Relaxed point defects in CaAl2O4 (P21/c)

Each is one defect in a periodic cell, named by the atoms that it adds and removes. Nearby atoms may have rearranged, and its site needn't be the most stable one. Unless it was free, the lattice is the bulk crystal's, which may come from another functional.

One interstitial Co atom (Al32Ca16CoO64, net moment 1 μB), relaxed in r2SCAN with the lattice free:
113
Lattice="-7.9452 -8.6081 0.066 -7.9293 8.5932 0.013 -22.906 0.0101 -10.1524" pbc="T T T"
O -28.684 -4.958 -9.71
O -37.073 0.548 -9.694
O -29.202 0.566 -9.723
O -28.771 3.598 -9.731
O -34.946 -1.392 -9.521
O -27.047 -1.312 -9.53
O -29.697 6.379 -9.4
O -29.731 -2.208 -9.337
Al -33.346 -0.887 -9.005
Al -25.439 -0.812 -9.027
Al -28.579 7.656 -8.99
Al -28.637 -0.922 -8.925
Ca -22.98 1.8 -8.886
Al -24.831 -3.77 -8.805
Ca -30.98 1.874 -8.799
Al -24.871 4.731 -8.833
Al -29.584 -3.835 -8.708
Al -29.551 4.782 -8.702
Ca -27.28 -6.542 -8.632
Ca -27.331 1.982 -8.451
O -23.257 4.121 -8.512
O -23.242 -4.393 -8.382
O -33.269 0.598 -8.056
O -24.918 6.344 -8.085
O -25.866 -4.892 -7.953
O -24.952 -2.178 -8.03
O -25.341 0.656 -8.049
O -25.919 3.729 -7.857
O -20.365 -0.587 -7.296
O -28.301 -0.517 -7.235
O -21.335 2.088 -7.184
O -20.925 -3.659 -7.09
O -29.344 2.095 -7.096
O -20.976 4.949 -7.124
O -23.017 -0.136 -6.772
O -30.985 -0.199 -6.709
Ca -18.981 -2.254 -6.539
Ca -26.913 -2.219 -6.471
Al -16.722 0.462 -6.501
Ca -23.234 -2.448 -6.372
Al -24.626 0.481 -6.436
Al -21.418 0.495 -6.401
Ca -23.24 6.099 -6.379
Al -29.42 0.492 -6.332
Al -17.615 3.387 -6.312
Al -25.591 3.351 -6.175
Al -20.833 3.453 -6.191
Al -20.873 -5.137 -6.124
O -16.527 2.089 -5.883
O -19.269 -5.704 -5.661
O -24.482 2.081 -5.742
O -19.21 2.962 -5.74
O -25.036 -3.679 -5.53
O -17.577 -0.66 -5.453
O -17.096 -3.748 -5.416
O -25.463 -0.662 -5.4
O -21.189 0.66 -4.668
O -13.338 0.681 -4.68
O -21.699 -4.857 -4.598
O -21.628 3.717 -4.632
O -19.549 -2.965 -4.398
O -14.235 -2.094 -4.371
O -19.461 5.62 -4.364
O -22.228 -2.068 -4.283
Al -17.799 5.143 -3.991
Al -17.95 -3.483 -3.895
Al -13.16 -3.373 -3.871
Al -21.152 -3.361 -3.818
Ca -15.489 2.395 -3.81
Ca -15.495 -6.111 -3.729
Al -17.36 -0.534 -3.714
Al -14.146 -0.501 -3.661
Al -9.348 -0.494 -3.748
Al -22.037 -0.457 -3.618
Ca -19.703 2.242 -3.589
Ca -11.859 2.199 -3.578
O -15.765 0.097 -3.363
O -15.72 -8.417 -3.319
O -17.524 3.607 -3.192
O -17.895 -4.972 -2.95
O -9.403 -2.095 -2.979
O -17.434 -2.12 -2.916
O -18.442 0.504 -2.805
O -10.455 0.523 -2.849
O -12.955 4.928 -2.17
O -12.953 -3.657 -2.139
O -5.492 -0.617 -2.056
O -13.834 2.234 -2.083
O -13.839 -6.405 -2.047
O -13.445 -0.63 -2.043
O -15.564 -4.208 -1.681
O -7.648 -4.106 -1.514
Ca -11.48 -2.005 -1.538
Ca -11.482 6.558 -1.482
Al -9.211 -4.939 -1.448
Al -9.232 3.797 -1.401
Al -13.962 -4.807 -1.264
Ca -7.735 -1.822 -1.3
Al -13.976 3.812 -1.272
Al -10.116 -7.627 -1.158
Ca -15.793 -1.864 -1.22
Al -13.372 0.852 -1.086
Al -10.154 0.898 -1.15
Al -5.438 0.853 -1.086
O -8.758 -6.553 -0.828
O -9.076 2.197 -0.709
Co -11.416 -5.397 -0.645
O -11.751 1.325 -0.596
O -3.81 1.346 -0.507
O -10.251 -3.842 -0.375
O -9.602 -0.618 -0.387
O -1.7 -0.547 -0.404
O -10.031 4.977 -0.378
